Relaxed crystal structures

Li2NiF4 (Cmmm), relaxed in r2SCAN+U:
{"group": "Cmmm", "cell": {"a": 5.718, "b": 8.382, "c": 2.959}, "sites": [["Ni", "2a", 0, 0, 0], ["Li", "4f", 0.25, 0.25, 0.5], ["F", "4i", 0, 0.2363, 0], ["F", "4h", 0.2326, 0, 0.5]]}

Li2NiF4 (I4/mmm), relaxed in r2SCAN+U:
{"group": "I4/mmm", "cell": {"a": 3.992, "c": 8.555}, "sites": [["Ni", "2a", 0, 0, 0], ["Li", "4d", 0, 0.5, 0.25], ["F", "4c", 0, 0.5, 0], ["F", "4e", 0, 0, 0.232]]}

Li3NiF4 (I4/mmm), relaxed in r2SCAN+U:
{"group": "I4/mmm", "cell": {"a": 4.011, "c": 9.282}, "sites": [["Ni", "2a", 0, 0, 0], ["Li", "2b", 0, 0, 0.5], ["Li", "4d", 0, 0.5, 0.25], ["F", "4c", 0, 0.5, 0], ["F", "4e", 0, 0, 0.2865]]}
